Relaxed structures: I-42d AgAlTe2(110) on P4mm PbTiO3(210)

2 cells of AgAlTe2(110) on 3 of PbTiO3(210), with [1-10] along [1-20]; the film is strained by +3.1% and −2.8% in the plane and −0.5% along its normal. The learned potential PET-MAD placed the film on the substrate, for up to three pairs of terminations. DFT then relaxed up to 6 Å on each side of the interface, with the rest of the substrate held and the rest of the film rigid, and the same atoms of each slab alone.

The interface (18 Ag, 18 Al, 99 O, 33 Pb, 36 Te and 33 Ti atoms), relaxed in r2SCAN+rVV10:
237
Lattice="0 8.7102 0 -12.3988 0 0 0 0 53.76" pbc="T T F"
O -9.912 1.316 7.412
O -5.779 1.316 7.412
O -1.646 1.316 7.412
Pb -12.174 5.2 7.819
Pb -8.041 5.2 7.819
Pb -3.908 5.2 7.819
O -9.863 7.063 8.422
O -5.73 7.063 8.422
O -1.597 7.063 8.422
O -12.032 2.899 8.458
O -7.899 2.899 8.458
O -3.766 2.899 8.458
Pb -8.41 0.124 8.606
Pb -4.277 0.124 8.606
Pb -0.144 0.124 8.606
Ti -10.212 2.605 8.577
Ti -6.079 2.605 8.577
Ti -1.946 2.605 8.577
O -9.918 4.507 8.924
O -5.785 4.507 8.924
O -1.652 4.507 8.924
O -11.97 6.029 9.996
O -7.837 6.029 9.996
O -3.704 6.029 9.996
Ti -10.13 6.264 10.033
Ti -5.997 6.264 10.033
Ti -1.864 6.264 10.033
O -9.883 1.748 10.161
O -5.75 1.748 10.161
O -1.617 1.748 10.161
Pb -12.347 3.524 11.145
Pb -8.214 3.524 11.145
Pb -4.081 3.524 11.145
O -9.887 7.815 11.066
O -5.754 7.815 11.066
O -1.621 7.815 11.066
O -9.843 5.167 11.833
O -5.71 5.167 11.833
O -1.577 5.167 11.833
Ti -10.196 0.833 11.869
Ti -6.063 0.833 11.869
Ti -1.93 0.833 11.869
O -11.952 0.874 11.913
O -7.819 0.874 11.913
O -3.686 0.874 11.913
O -9.856 2.613 12.734
O -5.723 2.613 12.734
O -1.59 2.613 12.734
Pb -12.383 6.968 12.734
Pb -8.25 6.968 12.734
Pb -4.117 6.968 12.734
O -9.856 0 13.605
O -5.723 0 13.605
O -1.59 0 13.605
O -11.956 4.355 13.605
Ti -10.168 4.355 13.605
O -7.822 4.355 13.605
Ti -6.035 4.355 13.605
O -3.69 4.355 13.605
Ti -1.902 4.355 13.605
Pb -12.383 1.742 14.476
Pb -8.25 1.742 14.476
Pb -4.117 1.742 14.476
O -9.856 6.097 14.476
O -5.723 6.097 14.476
O -1.59 6.097 14.476
O -9.856 3.484 15.347
O -5.723 3.484 15.347
O -1.59 3.484 15.347
O -11.956 7.839 15.347
Ti -10.168 7.839 15.347
O -7.822 7.839 15.347
Ti -6.035 7.839 15.347
O -3.69 7.839 15.347
Ti -1.902 7.839 15.347
O -9.856 0.871 16.218
O -5.723 0.871 16.218
O -1.59 0.871 16.218
Pb -12.383 5.226 16.218
Pb -8.25 5.226 16.218
Pb -4.117 5.226 16.218
O -11.956 2.613 17.089
Ti -10.168 2.613 17.089
O -7.822 2.613 17.089
Ti -6.035 2.613 17.089
O -3.69 2.613 17.089
Ti -1.902 2.613 17.089
O -9.856 6.968 17.089
O -5.723 6.968 17.089
O -1.59 6.968 17.089
Pb -12.383 0 17.96
Pb -8.25 0 17.96
Pb -4.117 0 17.96
O -9.856 4.355 17.96
O -5.723 4.355 17.96
O -1.59 4.355 17.96
O -9.856 1.742 18.831
O -5.723 1.742 18.831
O -1.59 1.742 18.831
O -11.956 6.097 18.831
Ti -10.168 6.097 18.831
O -7.822 6.097 18.831
Ti -6.035 6.097 18.831
O -3.69 6.097 18.831
Ti -1.902 6.097 18.831
Pb -12.383 3.484 19.703
Pb -8.25 3.484 19.703
Pb -4.117 3.484 19.703
O -9.856 7.839 19.703
O -5.723 7.839 19.703
O -1.59 7.839 19.703
O -11.956 0.871 20.573
Ti -10.168 0.871 20.573
O -7.822 0.871 20.573
Ti -6.035 0.871 20.573
O -3.69 0.871 20.573
Ti -1.902 0.871 20.573
O -9.856 5.226 20.573
O -5.723 5.226 20.573
O -1.59 5.226 20.573
O -9.841 2.624 21.48
O -5.715 2.609 21.473
O -1.594 2.613 21.528
Pb -8.297 6.946 21.46
Pb -12.38 7 21.48
Pb -4.085 6.965 21.456
O -9.827 0.023 22.273
O -5.733 0.011 22.298
O -1.573 0.051 22.271
O -11.98 4.329 22.343
Ti -10.207 4.392 22.344
Ti -6.019 4.405 22.333
O -3.658 4.385 22.325
Ti -1.883 4.438 22.327
O -7.782 4.357 22.367
Pb -8.159 1.596 22.954
Pb -4.034 1.684 22.995
Pb -0.008 1.685 23.133
O -9.893 6.143 23.076
O -1.594 6.122 23.098
O -5.698 6.106 23.219
O -3.715 7.763 23.925
O -12.069 7.89 23.987
O -5.63 3.554 24.098
O -7.767 7.79 24.051
Ti -5.992 7.813 24.087
O -9.952 3.624 24.169
Ti -10.268 7.838 24.167
Ti -1.899 7.874 24.156
O -1.752 3.612 24.37
O -9.927 0.898 24.83
O -5.754 0.927 24.78
O -1.84 0.986 24.855
Pb -8.287 5.521 24.986
Pb -3.86 5.598 25.027
Pb -12.308 5.499 25.116
Ti -5.895 2.499 25.532
Ti -9.548 2.49 25.557
O -7.74 2.87 25.63
O -10.118 6.794 25.611
O -1.761 6.858 25.605
Ti -2.236 2.516 25.744
O -5.6 7.033 25.872
O -3.983 2.682 26.083
O -10.631 2.941 26.909
Al -6.008 7.294 27.555
Te -7.64 0.527 27.69
Te -1.224 4.5 27.867
Te -0.942 0.76 27.969
Te -7.294 5.046 28.136
Al -11.683 2.824 28.268
Ag -0.004 6.894 28.398
Ag -6.167 2.521 28.656
Te -4.226 7.404 29.638
Al -2.59 0.707 30.038
Ag -8.545 0.69 30.242
Ag -2.601 5.283 30.214
Te -10.34 7.182 30.233
Te -4.066 2.879 30.317
Al -8.778 5.054 30.292
Te -10.249 2.901 30.42
Te -1.138 0.544 32.249
Ag -5.411 7.213 32.164
Al -5.659 2.893 32.419
Te -7.157 5.05 32.368
Al -11.844 7.25 32.389
Ag -12.038 2.819 32.534
Te -1.053 5.167 32.481
Te -7.116 0.724 32.568
Te -4.124 2.973 34.539
Te -10.323 7.328 34.539
Al -8.76 0.718 34.631
Ag -2.544 0.708 34.636
Ag -8.743 5.063 34.636
Al -2.561 5.074 34.631
Te -10.339 2.809 34.721
Te -4.14 7.164 34.721
Te -7.236 0.634 36.773
Te -1.036 4.989 36.773
Al -11.861 2.894 36.863
Ag -5.642 2.89 36.854
Ag -11.841 7.245 36.854
Al -5.662 7.249 36.863
Te -1.028 0.795 36.954
Te -7.228 5.15 36.954
Te -10.323 2.973 38.998
Te -4.124 7.328 38.998
Ag -8.743 0.708 39.095
Al -2.561 0.718 39.09
Al -8.76 5.074 39.09
Ag -2.544 5.063 39.095
Te -4.14 2.809 39.18
Te -10.339 7.164 39.18
Te -1.036 0.634 41.232
Te -7.236 4.989 41.232
Ag -11.841 2.89 41.313
Al -5.662 2.894 41.322
Al -11.861 7.249 41.322
Ag -5.642 7.245 41.313
Te -7.228 0.795 41.412
Te -1.028 5.15 41.412
Te -4.032 2.929 43.369
Te -10.231 7.285 43.369
Al -8.836 0.79 43.522
Al -2.636 5.145 43.522
Te -10.272 2.987 43.629
Te -4.073 7.342 43.629
Ag -2.105 0.84 43.82
Ag -8.305 5.196 43.82
Ag -6.174 3.054 45.05
Ag -12.373 7.409 45.05
Al -0.04 2.733 45.055
Al -6.239 7.088 45.055
Te -7.4 0.615 45.687
Te -1.2 4.97 45.687
Te -1.022 0.83 46.352
Te -7.222 5.185 46.352

The strained slab of I-42d AgAlTe2(110) alone (18 Ag, 18 Al and 36 Te atoms), relaxed in r2SCAN+rVV10:
72
Lattice="0 8.7102 0 -12.3988 0 0 0 0 32" pbc="T T F"
Te -7.236 0.643 6.518
Te -1.037 4.998 6.518
Te -1.209 0.848 7.165
Te -7.409 5.203 7.165
Ag -6.21 2.773 7.812
Al -0.046 3.088 7.799
Ag -0.011 7.128 7.812
Al -6.245 7.443 7.799
Ag -8.316 0.645 9.036
Ag -2.116 5 9.036
Te -10.278 2.83 9.221
Te -4.078 7.185 9.221
Al -2.652 0.688 9.329
Al -8.852 5.043 9.329
Te -4.06 2.906 9.471
Te -10.259 7.261 9.471
Te -1.077 0.653 11.461
Ag -11.85 2.896 11.521
Te -7.277 5.008 11.461
Ag -5.651 7.251 11.521
Te -7.222 0.835 11.617
Al -5.656 2.951 11.554
Te -1.022 5.19 11.617
Al -11.855 7.306 11.554
Te -4.132 3.003 13.684
Te -10.332 7.359 13.684
Al -8.769 0.749 13.777
Ag -2.552 0.738 13.782
Ag -8.751 5.093 13.782
Al -2.569 5.104 13.777
Te -10.348 2.839 13.866
Te -4.148 7.195 13.866
Te -7.244 0.665 15.919
Te -1.045 5.02 15.919
Al -11.87 2.924 16.008
Ag -5.65 2.921 15.999
Ag -11.849 7.276 15.999
Al -5.67 7.279 16.008
Te -1.037 0.826 16.099
Te -7.236 5.181 16.099
Te -10.332 3.003 18.143
Te -4.132 7.359 18.143
Ag -8.751 0.738 18.241
Al -2.569 0.749 18.236
Al -8.769 5.104 18.236
Ag -2.552 5.093 18.241
Te -4.148 2.839 18.325
Te -10.348 7.195 18.325
Te -1.045 0.665 20.378
Te -7.244 5.02 20.378
Ag -11.849 2.921 20.458
Al -5.67 2.924 20.467
Al -11.87 7.279 20.467
Ag -5.65 7.276 20.458
Te -7.236 0.826 20.558
Te -1.037 5.181 20.558
Te -4.04 2.96 22.514
Te -10.24 7.315 22.514
Al -8.844 0.821 22.667
Al -2.645 5.176 22.667
Te -10.281 3.018 22.774
Te -4.081 7.373 22.774
Ag -2.114 0.871 22.966
Ag -8.313 5.226 22.966
Al -0.048 2.764 24.2
Ag -6.182 3.084 24.195
Al -6.247 7.119 24.2
Ag -12.382 7.439 24.195
Te -7.408 0.645 24.833
Te -1.209 5 24.833
Te -1.031 0.861 25.497
Te -7.23 5.216 25.497

The interface (18 Ag, 18 Al, 99 O, 33 Pb, 36 Te and 33 Ti atoms), relaxed in r2SCAN+rVV10:
237
Lattice="0 8.7102 0 -12.3988 0 0 0 0 53.76" pbc="T T F"
O -11.85 2.516 7.32
O -7.717 2.516 7.32
O -3.584 2.516 7.32
O -10.011 7.176 7.713
O -5.878 7.176 7.713
O -1.745 7.176 7.713
Ti -10.14 2.722 7.777
Ti -6.008 2.722 7.777
Ti -1.875 2.722 7.777
Pb -12.296 8.415 8.365
Pb -8.164 8.415 8.365
Pb -4.031 8.415 8.365
O -9.956 4.346 8.451
O -5.823 4.346 8.451
O -1.69 4.346 8.451
O -9.893 1.66 9.198
O -5.76 1.66 9.198
O -1.627 1.66 9.198
Ti -10.187 6.16 9.157
Ti -6.054 6.16 9.157
Ti -1.921 6.16 9.157
O -12.001 6.185 9.356
O -7.868 6.185 9.356
O -3.735 6.185 9.356
Pb -12.363 3.622 10.309
Pb -8.23 3.622 10.309
Pb -4.097 3.622 10.309
O -9.836 7.834 10.251
O -5.703 7.834 10.251
O -1.57 7.834 10.251
O -11.933 0.871 11.014
O -7.8 0.871 11.014
O -3.667 0.871 11.014
Ti -10.168 0.823 11.054
Ti -6.035 0.823 11.054
Ti -1.902 0.823 11.054
O -9.842 5.187 11.072
O -5.709 5.187 11.072
O -1.576 5.187 11.072
O -9.831 2.607 11.889
O -5.698 2.607 11.889
O -1.565 2.607 11.889
Pb -8.265 6.95 11.881
Pb -4.132 6.95 11.881
Pb 0.001 6.95 11.881
O -9.856 0 12.792
O -5.723 0 12.792
O -1.59 0 12.792
O -11.956 4.355 12.792
Ti -10.168 4.355 12.792
O -7.822 4.355 12.792
Ti -6.035 4.355 12.792
O -3.69 4.355 12.792
Ti -1.902 4.355 12.792
Pb -12.383 1.742 13.663
Pb -8.25 1.742 13.663
Pb -4.117 1.742 13.663
O -9.856 6.097 13.663
O -5.723 6.097 13.663
O -1.59 6.097 13.663
O -9.856 3.484 14.534
O -5.723 3.484 14.534
O -1.59 3.484 14.534
O -11.956 7.839 14.534
Ti -10.168 7.839 14.534
O -7.822 7.839 14.534
Ti -6.035 7.839 14.534
O -3.69 7.839 14.534
Ti -1.902 7.839 14.534
O -9.856 0.871 15.405
O -5.723 0.871 15.405
O -1.59 0.871 15.405
Pb -12.383 5.226 15.405
Pb -8.25 5.226 15.405
Pb -4.117 5.226 15.405
O -11.956 2.613 16.276
Ti -10.168 2.613 16.276
O -7.822 2.613 16.276
Ti -6.035 2.613 16.276
O -3.69 2.613 16.276
Ti -1.902 2.613 16.276
O -9.856 6.968 16.276
O -5.723 6.968 16.276
O -1.59 6.968 16.276
Pb -12.383 0 17.147
Pb -8.25 0 17.147
Pb -4.117 0 17.147
O -9.856 4.355 17.147
O -5.723 4.355 17.147
O -1.59 4.355 17.147
O -9.856 1.742 18.018
O -5.723 1.742 18.018
O -1.59 1.742 18.018
O -11.956 6.097 18.018
Ti -10.168 6.097 18.018
O -7.822 6.097 18.018
Ti -6.035 6.097 18.018
O -3.69 6.097 18.018
Ti -1.902 6.097 18.018
Pb -12.383 3.484 18.889
Pb -8.25 3.484 18.889
Pb -4.117 3.484 18.889
O -9.856 7.839 18.889
O -5.723 7.839 18.889
O -1.59 7.839 18.889
O -11.956 0.871 19.76
Ti -10.168 0.871 19.76
O -7.822 0.871 19.76
Ti -6.035 0.871 19.76
O -3.69 0.871 19.76
Ti -1.902 0.871 19.76
O -9.856 5.226 19.76
O -5.723 5.226 19.76
O -1.59 5.226 19.76
O -9.88 2.631 20.609
O -5.725 2.612 20.572
Pb -12.394 6.962 20.635
Pb -8.263 6.959 20.62
O -1.584 2.625 20.664
Pb -4.129 6.95 20.662
O -7.829 4.345 21.433
O -5.739 0.008 21.51
O -1.579 0.037 21.506
O -9.843 0.068 21.525
Ti -10.141 4.36 21.488
Ti -6.062 4.359 21.473
O -3.708 4.362 21.463
Ti -1.954 4.363 21.492
O -11.919 4.346 21.597
Pb -12.35 1.641 22.333
Pb -8.162 1.712 22.305
Pb -4.095 1.661 22.322
O -9.843 6.117 22.305
O -1.567 6.102 22.282
O -5.754 6.041 22.426
O -5.777 3.338 23.113
O -11.956 7.847 23.237
O -3.7 7.766 23.23
O -9.775 3.503 23.253
Ti -10.127 7.731 23.255
Ti -1.915 7.721 23.27
Ti -6.018 7.778 23.285
O -1.711 3.623 23.356
O -7.843 7.988 23.366
Pb -12.393 5.145 24.115
O -5.535 0.735 24.166
O -1.621 0.816 24.262
O -9.985 0.783 24.372
Pb -4.36 5.237 24.466
Pb -8.316 5.123 24.555
Ti -10.217 2.62 24.837
Ti -5.97 2.604 24.805
O -11.995 2.724 24.829
O -7.719 2.105 24.856
O -3.803 2.491 24.907
Ti -2.005 2.548 24.862
O -9.873 6.934 24.9
O -1.569 6.894 24.877
O -5.736 7.039 24.981
Pb -12.232 8.296 25.643
Pb -8.203 8.643 25.631
O -6.015 4.175 25.66
Pb -4.115 8.549 25.777
O -9.508 3.811 26.008
O -1.714 3.246 26.519
Te -11.642 5.684 27.647
Ag -8.068 3.41 27.663
Te -5.751 1.814 27.872
Al -0.845 3.669 27.937
Te -11.476 1.653 28.225
Te -5.472 6.148 28.206
Ag -0.178 7.873 28.93
Al -6.413 8.376 29.058
Ag -4.21 1.509 30.148
Te -2.42 3.699 30.102
Ag -10.511 5.938 30.134
Te -8.701 8.155 30.242
Al -3.912 5.839 30.267
Al -10.095 1.68 30.42
Te -8.623 3.831 30.373
Te -2.463 8.054 30.407
Ag -0.95 3.843 32.431
Te -5.433 5.865 32.433
Te -11.72 1.595 32.48
Al -7.068 3.831 32.501
Ag -7.065 8.09 32.48
Al -0.882 8.204 32.52
Te -5.528 1.697 32.611
Te -11.732 6.088 32.61
Ag -10.174 1.623 34.749
Al -3.958 1.633 34.744
Te -8.594 3.888 34.651
Al -10.157 5.989 34.744
Ag -3.975 5.978 34.749
Te -2.395 8.243 34.651
Te -2.379 3.724 34.834
Te -8.578 8.079 34.834
Te -5.482 1.549 36.886
Te -11.681 5.904 36.886
Ag -7.076 3.805 36.966
Al -0.857 3.809 36.976
Al -7.056 8.164 36.976
Ag -0.877 8.16 36.966
Te -11.69 1.71 37.066
Te -5.49 6.065 37.066
Te -2.395 3.888 39.11
Te -8.594 8.243 39.11
Al -10.157 1.633 39.203
Ag -3.975 1.623 39.208
Ag -10.174 5.978 39.208
Al -3.958 5.989 39.203
Te -8.578 3.724 39.292
Te -2.379 8.079 39.292
Te -11.681 1.549 41.345
Te -5.482 5.904 41.345
Al -7.056 3.809 41.435
Ag -0.877 3.805 41.425
Ag -7.076 8.16 41.425
Al -0.857 8.164 41.435
Te -5.49 1.71 41.525
Te -11.69 6.065 41.525
Te -8.686 3.845 43.481
Te -2.487 8.2 43.481
Al -3.882 1.705 43.634
Al -10.082 6.061 43.634
Te -2.446 3.902 43.742
Te -8.645 8.257 43.742
Ag -10.613 1.755 43.933
Ag -4.413 6.111 43.933
Al -0.28 3.648 45.168
Ag -6.544 3.969 45.162
Al -6.479 8.003 45.168
Ag -0.345 8.324 45.162
Te -5.318 1.53 45.8
Te -11.518 5.885 45.8
Te -11.696 1.745 46.464
Te -5.496 6.1 46.464
